Relaxed structures from a DFT study of the etch step (*O)3Si(CH3) + HCl(g) → (*O)3SiCl + CH4(g) (HCl replacing CH3) on α-cristobalite SiO2(101) with 4.9 Si-CH3 per nm²

They can include metastable forms, forms that only their symmetry keeps from distorting, and reference structures, such as a clean host or a free molecule. Many lattices were held, and may come from another functional. Learned potentials proposed many of the starting structures, and made any amorphous part.

A slab (8 C, 1 Cl, 33 H, 56 O and 32 Si atoms), relaxed in r2SCAN+rVV10 with the first 40 atoms held:
130
Lattice="12.8567 0 0 -2.0524 12.6918 0 0 0 25" pbc="T T F"
H 7.08 2.814 6
H 3.353 5.987 6
H -0.375 9.16 6
H 8.755 12.333 6
H 1.73 0.184 6.474
H 10.859 3.357 6.474
H 7.132 6.53 6.474
H 3.405 9.703 6.474
O 5.86 1.102 7.332
O 2.133 4.275 7.332
O 11.262 7.448 7.332
O 7.535 10.621 7.332
Si 6.589 2.542 7.355
Si 2.862 5.715 7.355
Si -0.866 8.888 7.355
Si 8.264 12.061 7.355
Si 2.254 0.295 7.843
O 9.267 0.518 7.774
Si 11.383 3.467 7.843
O 5.539 3.691 7.774
Si 7.656 6.64 7.843
O 1.812 6.864 7.774
Si 3.929 9.813 7.843
O 10.941 10.037 7.774
O 0 2.816 7.898
O 9.129 5.989 7.898
O 5.402 9.162 7.898
O 1.675 12.335 7.898
Si 5.232 0.017 8.345
O 2.383 1.84 8.29
Si 1.505 3.19 8.345
O 11.512 5.013 8.29
Si 10.634 6.363 8.345
O 7.785 8.186 8.29
Si 6.907 9.536 8.345
O 4.058 11.358 8.29
O 7.806 2.577 8.414
O 4.078 5.75 8.414
O 0.351 8.923 8.414
O 9.481 12.096 8.414
Si 9.103 1.721 8.844
Si 5.376 4.893 8.84
Si 1.648 8.066 8.842
Si 10.778 11.239 8.84
O 10.41 2.671 8.869
O 6.681 5.847 8.867
O 2.954 9.019 8.867
O -0.773 12.192 8.867
O 5.272 0.638 9.839
O 1.551 3.809 9.841
O 10.676 6.988 9.838
O 6.963 10.146 9.841
O 8.893 1.135 10.336
O 5.163 4.287 10.317
O 1.433 7.472 10.324
O 10.561 10.637 10.318
Si 4.738 0.38 11.339
Si 1.01 3.542 11.338
O 9.387 5.287 11.343
Si 10.14 6.717 11.336
Si 6.424 9.897 11.339
O 0.25 2.118 11.353
O 5.638 8.49 11.388
O 1.943 11.641 11.382
O 5.414 11.099 11.722
Si 9.546 1.303 11.802
O 3.711 1.548 11.763
O 7.273 3.773 11.83
Si 5.812 4.459 11.785
O -0.022 4.711 11.756
O 3.545 6.941 11.822
Si 2.082 7.625 11.794
O 9.105 7.879 11.771
O -0.174 10.117 11.812
Si -1.639 10.795 11.784
O 11 0.611 11.859
O 5.974 6.017 12.19
O 2.242 9.178 12.228
O -1.485 12.35 12.205
O 9.684 2.847 12.256
O 5.963 0.427 12.402
Si 12.506 0.992 12.357
O 2.216 3.572 12.419
Si 8.757 4.186 12.356
O 11.351 6.747 12.411
Si 5.032 7.334 12.352
O 7.631 9.927 12.418
Si 1.31 10.506 12.354
O 4.833 3.728 12.839
O 1.111 6.877 12.843
O 10.251 10.05 12.837
Si 5.21 12.252 12.84
O 8.567 0.555 12.874
Si 3.544 2.742 12.857
Si -0.187 5.901 12.853
Si 8.95 9.079 12.859
C 12.48 1.561 14.106
C 8.675 4.811 14.086
C 4.955 7.849 14.12
C 1.214 11.067 14.108
H 7.833 5.503 14.175
H 0.376 11.759 14.226
H 11.678 2.288 14.254
H 4.087 8.495 14.284
H 0.561 2.036 14.402
H 9.58 5.347 14.381
H 5.843 8.396 14.444
H 2.119 11.579 14.443
H 4.23 10.782 14.53
C 5.004 11.551 14.526
H 8.975 1.06 14.606
C 3.397 2.102 14.576
C -0.364 5.255 14.567
C 8.778 8.464 14.584
H 2.623 1.34 14.677
H 11.667 4.548 14.664
H 7.968 7.742 14.695
H 12.289 0.724 14.784
H 8.52 3.991 14.792
H 4.842 6.971 14.763
H 1.039 10.215 14.771
H 4.349 1.656 14.88
H 0.554 4.741 14.865
H 9.706 7.977 14.898
H 5.936 11.088 14.863
H 3.173 2.913 15.273
H -0.532 6.075 15.272
H 8.591 9.298 15.268
H 4.732 12.318 15.257
Cl 9.212 1.405 15.84

A slab (8 C, 1 Cl, 33 H, 56 O and 32 Si atoms), relaxed in r2SCAN+rVV10 with the first 40 atoms held:
130
Lattice="12.8567 0 0 -2.0524 12.6918 0 0 0 25" pbc="T T F"
H 7.08 2.814 6
H 3.353 5.987 6
H -0.375 9.16 6
H 8.755 12.333 6
H 1.73 0.184 6.474
H 10.859 3.357 6.474
H 7.132 6.53 6.474
H 3.405 9.703 6.474
O 5.86 1.102 7.332
O 2.133 4.275 7.332
O 11.262 7.448 7.332
O 7.535 10.621 7.332
Si 6.589 2.542 7.355
Si 2.862 5.715 7.355
Si -0.866 8.888 7.355
Si 8.264 12.061 7.355
Si 2.254 0.295 7.843
O 9.267 0.518 7.774
Si 11.383 3.467 7.843
O 5.539 3.691 7.774
Si 7.656 6.64 7.843
O 1.812 6.864 7.774
Si 3.929 9.813 7.843
O 10.941 10.037 7.774
O 0 2.816 7.898
O 9.129 5.989 7.898
O 5.402 9.162 7.898
O 1.675 12.335 7.898
Si 5.232 0.017 8.345
O 2.383 1.84 8.29
Si 1.505 3.19 8.345
O 11.512 5.013 8.29
Si 10.634 6.363 8.345
O 7.785 8.186 8.29
Si 6.907 9.536 8.345
O 4.058 11.358 8.29
O 7.806 2.577 8.414
O 4.078 5.75 8.414
O 0.351 8.923 8.414
O 9.481 12.096 8.414
Si 9.104 1.721 8.84
Si 5.376 4.893 8.843
Si 1.648 8.065 8.841
Si 10.779 11.239 8.843
O 10.409 2.673 8.868
O 6.681 5.846 8.867
O 2.953 9.02 8.867
O -0.772 12.192 8.867
O 5.27 0.631 9.842
O 1.555 3.807 9.841
O 10.678 6.979 9.842
O 6.949 10.157 9.839
O 8.893 1.123 10.324
O 5.167 4.293 10.323
O 1.434 7.458 10.318
O 10.566 10.644 10.325
Si 4.745 0.368 11.343
Si 1.028 3.536 11.342
Si 10.156 6.71 11.345
Si 6.438 9.873 11.342
O 0.287 2.103 11.366
O 9.403 5.282 11.372
O 5.684 8.451 11.371
O 1.971 11.624 11.404
O 11.025 0.596 11.805
Si 9.567 1.28 11.783
O 3.715 1.528 11.775
O 7.288 3.761 11.814
Si 5.824 4.444 11.79
O -0.014 4.692 11.768
O 3.566 6.927 11.793
Si 2.1 7.605 11.781
O 9.122 7.873 11.775
O -0.159 10.114 11.797
Si -1.624 10.79 11.789
O 5.394 11.042 11.766
O 9.705 2.826 12.23
O 5.981 5.995 12.226
O 2.255 9.156 12.211
O -1.472 12.34 12.23
Si 12.511 0.979 12.349
Si 5.045 7.321 12.347
O 5.991 0.429 12.389
O 2.242 3.576 12.415
Si 8.771 4.156 12.352
O 11.375 6.744 12.411
O 7.657 9.931 12.399
Si 1.324 10.481 12.36
O 8.604 0.513 12.838
O 4.859 3.693 12.843
O 1.138 6.854 12.837
O 10.273 10.035 12.844
Si 5.245 12.272 12.792
Si 3.556 2.728 12.864
Si -0.168 5.892 12.856
Si 8.964 9.075 12.86
C 12.406 1.55 14.099
C 8.676 4.718 14.105
C 4.932 7.9 14.09
C 1.218 10.998 14.122
H 11.575 2.252 14.207
H 7.846 5.421 14.219
H 4.173 8.683 14.163
H 0.518 11.83 14.231
H 0.457 2.057 14.435
H 9.587 5.22 14.441
H 5.867 8.323 14.465
H 2.184 11.301 14.534
C 3.383 2.085 14.578
C -0.346 5.261 14.575
H 7.967 7.703 14.647
C 8.759 8.451 14.577
H 2.55 1.387 14.676
H 11.706 4.53 14.668
H 0.84 10.165 14.722
Cl 4.997 11.571 14.694
H 12.219 0.704 14.766
H 8.489 3.868 14.768
H 4.635 7.08 14.75
H 4.297 1.558 14.869
H 0.584 4.779 14.889
H 9.688 7.99 14.925
H 3.228 2.903 15.287
H -0.547 6.083 15.268
H 8.513 9.272 15.257
H 2.641 9.141 16.246
H 4.334 9.057 16.77
C 3.32 9.299 17.085
H 3.274 10.343 17.395
H 3.03 8.657 17.916

A slab (8 C, 1 Cl, 33 H, 56 O and 32 Si atoms), relaxed in r2SCAN+rVV10 with the first 40 atoms held:
130
Lattice="12.8567 0 0 -2.0524 12.6918 0 0 0 25" pbc="T T F"
H 7.08 2.814 6
H 3.353 5.987 6
H -0.375 9.16 6
H 8.755 12.333 6
H 1.73 0.184 6.474
H 10.859 3.357 6.474
H 7.132 6.53 6.474
H 3.405 9.703 6.474
O 5.86 1.102 7.332
O 2.133 4.275 7.332
O 11.262 7.448 7.332
O 7.535 10.621 7.332
Si 6.589 2.542 7.355
Si 2.862 5.715 7.355
Si -0.866 8.888 7.355
Si 8.264 12.061 7.355
Si 2.254 0.295 7.843
O 9.267 0.518 7.774
Si 11.383 3.467 7.843
O 5.539 3.691 7.774
Si 7.656 6.64 7.843
O 1.812 6.864 7.774
Si 3.929 9.813 7.843
O 10.941 10.037 7.774
O 0 2.816 7.898
O 9.129 5.989 7.898
O 5.402 9.162 7.898
O 1.675 12.335 7.898
Si 5.232 0.017 8.345
O 2.383 1.84 8.29
Si 1.505 3.19 8.345
O 11.512 5.013 8.29
Si 10.634 6.363 8.345
O 7.785 8.186 8.29
Si 6.907 9.536 8.345
O 4.058 11.358 8.29
O 7.806 2.577 8.414
O 4.078 5.75 8.414
O 0.351 8.923 8.414
O 9.481 12.096 8.414
Si 9.103 1.72 8.844
Si 5.376 4.893 8.841
Si 1.648 8.067 8.841
Si 10.778 11.239 8.84
O 10.409 2.671 8.868
O 6.681 5.846 8.867
O 2.955 9.019 8.867
O -0.773 12.192 8.867
O 5.272 0.638 9.838
O 1.549 3.808 9.841
O 10.673 6.983 9.841
O 6.964 10.147 9.841
O 8.895 1.129 10.335
O 5.162 4.288 10.318
O 1.432 7.472 10.323
O 10.559 10.638 10.318
Si 4.731 0.384 11.336
Si 1.004 3.547 11.338
Si 10.134 6.72 11.34
Si 6.418 9.898 11.336
O 0.238 2.126 11.354
O 9.374 5.295 11.36
O 5.633 8.491 11.381
O 1.928 11.648 11.375
O 5.407 11.1 11.714
Si 9.543 1.3 11.802
O 3.706 1.556 11.754
O 7.266 3.771 11.836
Si 5.806 4.46 11.787
O -0.022 4.722 11.754
O 3.54 6.946 11.827
Si 2.079 7.632 11.793
O 9.105 7.891 11.765
O -0.182 10.116 11.817
Si -1.644 10.8 11.785
O 10.997 0.608 11.87
O 5.97 6.019 12.191
O 2.24 9.187 12.22
O -1.484 12.356 12.2
O 9.68 2.846 12.251
O 5.953 0.425 12.402
Si 12.505 0.996 12.359
O 2.209 3.573 12.421
Si 8.751 4.182 12.363
O 11.344 6.749 12.417
Si 5.03 7.337 12.35
O 7.62 9.928 12.421
Si 1.303 10.512 12.352
O 4.824 3.733 12.84
O 1.103 6.891 12.842
O 10.239 10.063 12.839
Si 5.201 12.25 12.836
O 8.559 0.553 12.872
Si 3.538 2.742 12.856
Si -0.19 5.908 12.855
Si 8.944 9.085 12.858
C 12.491 1.569 14.108
C 8.673 4.779 14.104
C 4.963 7.86 14.117
C 1.217 11.077 14.106
H 7.826 5.461 14.217
H 0.347 11.727 14.241
H 11.666 2.269 14.268
H 4.087 8.491 14.289
H 0.56 2.078 14.385
H 9.576 5.318 14.401
H 5.846 8.426 14.424
H 2.102 11.639 14.415
H 4.217 10.774 14.516
C 4.992 11.543 14.52
H 8.997 0.996 14.591
C 3.391 2.088 14.57
C -0.353 5.266 14.571
C 8.777 8.461 14.581
H 2.626 1.315 14.659
H 11.694 4.541 14.675
H 7.972 7.732 14.688
H 12.341 0.73 14.793
H 8.533 3.944 14.796
H 4.876 6.984 14.768
H 1.104 10.223 14.78
H 4.346 1.652 14.877
H 0.577 4.774 14.87
H 9.708 7.979 14.89
H 5.923 11.08 14.859
H 3.15 2.891 15.273
H -0.537 6.085 15.272
H 8.584 9.289 15.27
H 4.716 12.307 15.252
Cl 9.251 1.307 15.833

A slab (8 C, 1 Cl, 33 H, 56 O and 32 Si atoms), relaxed in r2SCAN+rVV10 with the first 40 atoms held:
130
Lattice="12.8567 0 0 -2.0524 12.6918 0 0 0 25" pbc="T T F"
H 7.08 2.814 6
H 3.353 5.987 6
H -0.375 9.16 6
H 8.755 12.333 6
H 1.73 0.184 6.474
H 10.859 3.357 6.474
H 7.132 6.53 6.474
H 3.405 9.703 6.474
O 5.86 1.102 7.332
O 2.133 4.275 7.332
O 11.262 7.448 7.332
O 7.535 10.621 7.332
Si 6.589 2.542 7.355
Si 2.862 5.715 7.355
Si -0.866 8.888 7.355
Si 8.264 12.061 7.355
Si 2.254 0.295 7.843
O 9.267 0.518 7.774
Si 11.383 3.467 7.843
O 5.539 3.691 7.774
Si 7.656 6.64 7.843
O 1.812 6.864 7.774
Si 3.929 9.813 7.843
O 10.941 10.037 7.774
O 0 2.816 7.898
O 9.129 5.989 7.898
O 5.402 9.162 7.898
O 1.675 12.335 7.898
Si 5.232 0.017 8.345
O 2.383 1.84 8.29
Si 1.505 3.19 8.345
O 11.512 5.013 8.29
Si 10.634 6.363 8.345
O 7.785 8.186 8.29
Si 6.907 9.536 8.345
O 4.058 11.358 8.29
O 7.806 2.577 8.414
O 4.078 5.75 8.414
O 0.351 8.923 8.414
O 9.481 12.096 8.414
Si 9.104 1.721 8.841
Si 5.377 4.892 8.846
Si 1.648 8.066 8.841
Si 10.778 11.24 8.842
O 10.41 2.673 8.867
O 6.681 5.846 8.869
O 2.954 9.018 8.867
O -0.773 12.193 8.867
O 5.288 0.63 9.841
O 1.539 3.814 9.836
O 10.681 7.001 9.833
O 6.943 10.147 9.843
O 8.884 1.129 10.322
O 5.181 4.297 10.339
O 1.431 7.464 10.319
O 10.565 10.648 10.325
Si 4.742 0.366 11.335
Si 1.016 3.555 11.338
O 9.387 5.281 11.299
Si 10.135 6.714 11.324
Si 6.404 9.887 11.342
O 0.281 2.12 11.396
O 5.65 8.458 11.378
O 1.923 11.64 11.37
O 3.708 1.548 11.721
O 11.004 0.604 11.81
Si 9.537 1.282 11.79
Si 5.824 4.454 11.811
O -0.022 4.714 11.762
O 3.535 6.936 11.833
Si 2.075 7.627 11.79
O 9.095 7.868 11.766
O -0.182 10.118 11.832
Si -1.647 10.799 11.797
O 5.376 11.06 11.757
O 7.289 3.789 11.894
O 9.703 2.835 12.219
O 2.242 9.18 12.209
O -1.497 12.349 12.242
Si 8.806 4.184 12.348
O 5.939 5.999 12.264
O 5.944 0.405 12.42
Si 12.485 0.99 12.362
O 2.257 3.624 12.379
O 11.338 6.739 12.409
Si 5.017 7.34 12.368
O 7.619 9.918 12.412
Si 1.309 10.505 12.353
O 8.568 0.532 12.837
Si 3.525 2.716 12.83
O 1.097 6.893 12.843
O 10.239 10.04 12.837
O 4.874 3.651 12.87
Si -0.193 5.908 12.854
Si 8.937 9.07 12.852
Si 5.216 12.251 12.858
C 12.374 1.556 14.117
C 8.862 4.846 14.069
C 4.935 7.913 14.119
C 1.247 11.049 14.113
H 9.687 5.551 14.195
H 4.071 8.571 14.25
H 11.451 2.125 14.263
H 5.947 3.049 14.336
H 7.934 5.377 14.301
H 0.4 11.721 14.269
H 0.35 2.2 14.407
H 5.825 8.468 14.422
H 2.153 11.575 14.423
H 2.366 1.379 14.504
C 3.248 2.023 14.507
C -0.354 5.26 14.568
C 8.755 8.454 14.576
H 4.27 10.83 14.642
C 5.053 11.587 14.565
H 11.725 4.499 14.656
H 7.962 7.71 14.673
H 12.351 0.7 14.798
H 4.099 1.42 14.831
H 8.972 4.045 14.802
H 4.815 7.062 14.796
H 1.114 10.183 14.769
H 0.596 4.811 14.876
H 9.689 7.996 14.913
H 5.998 11.124 14.866
H 3.095 2.81 15.251
H -0.582 6.066 15.271
H 8.529 9.285 15.251
H 4.83 12.393 15.27
Cl 6.556 2.655 15.415

A slab (8 C, 1 Cl, 33 H, 56 O and 32 Si atoms), relaxed in r2SCAN+rVV10 with the first 40 atoms held:
130
Lattice="12.8567 0 0 -2.0524 12.6918 0 0 0 25" pbc="T T F"
H 7.08 2.814 6
H 3.353 5.987 6
H -0.375 9.16 6
H 8.755 12.333 6
H 1.73 0.184 6.474
H 10.859 3.357 6.474
H 7.132 6.53 6.474
H 3.405 9.703 6.474
O 5.86 1.102 7.332
O 2.133 4.275 7.332
O 11.262 7.448 7.332
O 7.535 10.621 7.332
Si 6.589 2.542 7.355
Si 2.862 5.715 7.355
Si -0.866 8.888 7.355
Si 8.264 12.061 7.355
Si 2.254 0.295 7.843
O 9.267 0.518 7.774
Si 11.383 3.467 7.843
O 5.539 3.691 7.774
Si 7.656 6.64 7.843
O 1.812 6.864 7.774
Si 3.929 9.813 7.843
O 10.941 10.037 7.774
O 0 2.816 7.898
O 9.129 5.989 7.898
O 5.402 9.162 7.898
O 1.675 12.335 7.898
Si 5.232 0.017 8.345
O 2.383 1.84 8.29
Si 1.505 3.19 8.345
O 11.512 5.013 8.29
Si 10.634 6.363 8.345
O 7.785 8.186 8.29
Si 6.907 9.536 8.345
O 4.058 11.358 8.29
O 7.806 2.577 8.414
O 4.078 5.75 8.414
O 0.351 8.923 8.414
O 9.481 12.096 8.414
Si 9.104 1.721 8.841
Si 5.377 4.892 8.846
Si 1.648 8.066 8.841
Si 10.778 11.24 8.842
O 10.41 2.672 8.867
O 6.681 5.846 8.869
O 2.954 9.018 8.867
O -0.773 12.193 8.867
O 5.288 0.629 9.841
O 1.54 3.813 9.836
O 10.683 6.999 9.834
O 6.942 10.149 9.843
O 8.883 1.128 10.321
O 5.182 4.297 10.339
O 1.431 7.461 10.318
O 10.564 10.648 10.325
Si 4.746 0.37 11.337
Si 1.017 3.556 11.338
O 9.385 5.286 11.304
Si 10.136 6.717 11.325
Si 6.405 9.891 11.342
O 0.284 2.121 11.397
O 5.648 8.463 11.376
O 1.928 11.643 11.376
O 3.711 1.55 11.719
O 11.007 0.604 11.803
Si 9.541 1.284 11.787
Si 5.825 4.456 11.811
O -0.019 4.715 11.762
O 3.536 6.935 11.829
Si 2.076 7.625 11.788
O 9.099 7.873 11.765
O -0.181 10.119 11.827
Si -1.646 10.799 11.797
O 5.378 11.065 11.76
O 7.29 3.791 11.897
O 9.706 2.838 12.214
O 2.243 9.179 12.204
O -1.494 12.35 12.24
O 5.941 6.003 12.261
O 5.95 0.414 12.42
Si 12.486 0.99 12.36
O 2.259 3.623 12.38
Si 8.806 4.185 12.351
O 11.34 6.74 12.41
Si 5.017 7.341 12.365
O 7.622 9.921 12.411
Si 1.31 10.504 12.352
O 8.574 0.536 12.838
Si 3.528 2.718 12.83
O 1.099 6.893 12.842
O 10.239 10.043 12.839
O 4.872 3.658 12.87
Si -0.192 5.908 12.855
Si 8.938 9.073 12.854
Si 5.22 12.257 12.86
C 12.365 1.555 14.113
C 8.865 4.842 14.073
C 4.933 7.919 14.113
C 1.246 11.042 14.113
H 11.462 2.158 14.242
H 9.697 5.538 14.202
H 4.076 8.586 14.241
H 7.943 5.382 14.305
H 0.415 11.735 14.265
H 0.358 2.166 14.426
H 5.938 3.062 14.378
H 5.828 8.465 14.419
H 2.161 11.543 14.434
H 2.371 1.385 14.51
C 3.258 2.023 14.508
C -0.356 5.259 14.569
C 8.752 8.451 14.576
C 5.054 11.603 14.57
H 11.715 4.507 14.655
H 7.948 7.719 14.669
H 4.266 10.853 14.652
H 12.293 0.698 14.79
H 4.106 1.413 14.826
H 8.965 4.04 14.806
H 4.802 7.07 14.791
H 1.084 10.178 14.765
H 0.588 4.798 14.877
H 9.679 7.975 14.906
H 5.994 11.134 14.874
H 3.116 2.809 15.255
H -0.577 6.066 15.273
H 8.542 9.28 15.258
H 4.838 12.414 15.27
Cl 6.528 2.698 15.476

A slab (7 C, 1 Cl, 29 H, 56 O and 32 Si atoms), relaxed in r2SCAN+rVV10 with the first 40 atoms held:
125
Lattice="12.8567 0 0 -2.0524 12.6918 0 0 0 25" pbc="T T F"
H 7.08 2.814 6
H 3.353 5.987 6
H -0.375 9.16 6
H 8.755 12.333 6
H 1.73 0.184 6.474
H 10.859 3.357 6.474
H 7.132 6.53 6.474
H 3.405 9.703 6.474
O 5.86 1.102 7.332
O 2.133 4.275 7.332
O 11.262 7.448 7.332
O 7.535 10.621 7.332
Si 6.589 2.542 7.355
Si 2.862 5.715 7.355
Si -0.866 8.888 7.355
Si 8.264 12.061 7.355
Si 2.254 0.295 7.843
O 9.267 0.518 7.774
Si 11.383 3.467 7.843
O 5.539 3.691 7.774
Si 7.656 6.64 7.843
O 1.812 6.864 7.774
Si 3.929 9.813 7.843
O 10.941 10.037 7.774
O 0 2.816 7.898
O 9.129 5.989 7.898
O 5.402 9.162 7.898
O 1.675 12.335 7.898
Si 5.232 0.017 8.345
O 2.383 1.84 8.29
Si 1.505 3.19 8.345
O 11.512 5.013 8.29
Si 10.634 6.363 8.345
O 7.785 8.186 8.29
Si 6.907 9.536 8.345
O 4.058 11.358 8.29
O 7.806 2.577 8.414
O 4.078 5.75 8.414
O 0.351 8.923 8.414
O 9.481 12.096 8.414
Si 9.104 1.721 8.84
Si 5.376 4.894 8.842
Si 1.648 8.065 8.842
Si 10.778 11.239 8.842
O 10.409 2.673 8.868
O 6.681 5.847 8.866
O 2.954 9.02 8.867
O -0.773 12.192 8.867
O 5.273 0.633 9.842
O 1.554 3.808 9.841
O 10.68 6.981 9.841
O 6.946 10.155 9.841
O 8.893 1.123 10.324
O 5.167 4.296 10.324
O 1.436 7.456 10.317
O 10.565 10.641 10.323
Si 4.737 0.373 11.34
Si 1.023 3.543 11.342
Si 10.15 6.717 11.342
Si 6.43 9.877 11.344
O 0.273 2.114 11.367
O 9.391 5.292 11.367
O 5.665 8.461 11.375
O 1.95 11.634 11.393
O 11.019 0.598 11.815
Si 9.563 1.287 11.783
O 3.713 1.54 11.765
O 7.282 3.767 11.823
Si 5.819 4.453 11.793
O -0.013 4.707 11.761
O 3.557 6.93 11.81
Si 2.094 7.613 11.783
O 9.12 7.885 11.765
O -0.166 10.112 11.805
Si -1.629 10.793 11.788
O 5.393 11.053 11.764
O 9.704 2.836 12.221
O 5.976 6.004 12.228
O 2.254 9.168 12.199
O -1.471 12.347 12.217
Si 12.509 0.983 12.35
O 5.975 0.424 12.395
O 2.235 3.58 12.417
Si 8.769 4.163 12.352
O 11.364 6.747 12.413
Si 5.037 7.329 12.358
O 7.646 9.929 12.406
Si 1.319 10.488 12.356
O 8.591 0.531 12.837
O 4.851 3.704 12.845
O 1.125 6.872 12.84
O 10.261 10.049 12.845
Si 5.239 12.279 12.793
Si 3.551 2.733 12.862
Si -0.175 5.9 12.854
Si 8.959 9.079 12.859
C 12.424 1.546 14.104
C 8.693 4.726 14.106
C 4.941 7.903 14.104
C 1.233 11.01 14.118
H 11.572 2.219 14.235
H 7.832 5.385 14.245
H 4.16 8.663 14.204
H 0.492 11.804 14.243
H 0.464 2.082 14.42
H 9.586 5.276 14.412
H 5.874 8.35 14.454
H 2.194 11.372 14.493
C 3.382 2.079 14.573
C -0.349 5.257 14.569
H 7.991 7.685 14.649
C 8.773 8.442 14.574
H 2.553 1.374 14.666
H 11.702 4.526 14.658
H 0.924 10.163 14.739
Cl 5.003 11.58 14.697
H 12.281 0.691 14.771
H 8.572 3.87 14.777
H 4.69 7.068 14.764
H 4.299 1.556 14.86
H 0.581 4.771 14.877
H 9.712 7.988 14.905
H 3.221 2.892 15.287
H -0.549 6.073 15.271
H 8.528 9.255 15.263

A slab (7 C, 1 Cl, 29 H, 56 O and 32 Si atoms), relaxed in r2SCAN+rVV10 with the first 40 atoms held:
125
Lattice="12.8567 0 0 -2.0524 12.6918 0 0 0 25" pbc="T T F"
H 7.08 2.814 6
H 3.353 5.987 6
H -0.375 9.16 6
H 8.755 12.333 6
H 1.73 0.184 6.474
H 10.859 3.357 6.474
H 7.132 6.53 6.474
H 3.405 9.703 6.474
O 5.86 1.102 7.332
O 2.133 4.275 7.332
O 11.262 7.448 7.332
O 7.535 10.621 7.332
Si 6.589 2.542 7.355
Si 2.862 5.715 7.355
Si -0.866 8.888 7.355
Si 8.264 12.061 7.355
Si 2.254 0.295 7.843
O 9.267 0.518 7.774
Si 11.383 3.467 7.843
O 5.539 3.691 7.774
Si 7.656 6.64 7.843
O 1.812 6.864 7.774
Si 3.929 9.813 7.843
O 10.941 10.037 7.774
O 0 2.816 7.898
O 9.129 5.989 7.898
O 5.402 9.162 7.898
O 1.675 12.335 7.898
Si 5.232 0.017 8.345
O 2.383 1.84 8.29
Si 1.505 3.19 8.345
O 11.512 5.013 8.29
Si 10.634 6.363 8.345
O 7.785 8.186 8.29
Si 6.907 9.536 8.345
O 4.058 11.358 8.29
O 7.806 2.577 8.414
O 4.078 5.75 8.414
O 0.351 8.923 8.414
O 9.481 12.096 8.414
Si 9.104 1.721 8.84
Si 5.376 4.893 8.843
Si 1.649 8.065 8.842
Si 10.778 11.239 8.842
O 10.409 2.673 8.868
O 6.681 5.846 8.867
O 2.954 9.02 8.867
O -0.773 12.192 8.867
O 5.271 0.634 9.841
O 1.553 3.808 9.841
O 10.679 6.981 9.841
O 6.948 10.155 9.841
O 8.893 1.123 10.324
O 5.167 4.293 10.323
O 1.438 7.459 10.319
O 10.565 10.642 10.323
Si 4.738 0.368 11.34
Si 1.024 3.539 11.341
Si 10.15 6.711 11.342
Si 6.433 9.873 11.342
O 0.279 2.108 11.366
O 9.396 5.284 11.362
O 5.671 8.455 11.371
O 1.957 11.627 11.391
O 11.021 0.596 11.814
Si 9.564 1.283 11.783
O 3.712 1.532 11.771
O 7.285 3.763 11.821
Si 5.821 4.447 11.792
O -0.015 4.699 11.764
O 3.559 6.931 11.815
Si 2.095 7.612 11.787
O 9.118 7.875 11.771
O -0.164 10.112 11.804
Si -1.629 10.791 11.788
O 5.393 11.046 11.764
O 9.704 2.83 12.226
O 5.976 5.999 12.225
O 2.251 9.164 12.213
O -1.473 12.343 12.222
O 5.98 0.423 12.391
Si 12.51 0.981 12.351
O 2.238 3.579 12.414
Si 8.771 4.16 12.351
O 11.366 6.742 12.412
Si 5.042 7.326 12.357
O 7.648 9.924 12.405
Si 1.319 10.488 12.359
O 8.594 0.522 12.837
O 4.854 3.697 12.843
O 1.126 6.865 12.839
O 10.264 10.041 12.842
Si 5.24 12.274 12.791
Si 3.551 2.73 12.862
Si -0.174 5.894 12.855
Si 8.961 9.074 12.86
C 12.42 1.549 14.102
C 8.694 4.731 14.102
C 4.962 7.9 14.104
C 1.228 11.022 14.117
H 11.578 2.236 14.224
H 7.844 5.407 14.23
H 4.143 8.614 14.227
H 0.49 11.82 14.232
H 0.467 2.072 14.424
H 9.595 5.267 14.41
H 5.878 8.4 14.424
H 2.189 11.381 14.493
C 3.378 2.085 14.576
C -0.349 5.254 14.571
C 8.776 8.448 14.579
H 2.55 1.382 14.673
H 11.697 4.529 14.664
H 7.981 7.705 14.667
H 0.913 10.181 14.742
Cl 4.999 11.575 14.695
H 12.259 0.699 14.772
H 8.553 3.882 14.777
H 4.782 7.055 14.776
H 4.295 1.564 14.869
H 0.579 4.761 14.876
H 9.709 7.98 14.906
H 3.217 2.903 15.284
H -0.538 6.072 15.273
H 8.552 9.27 15.265
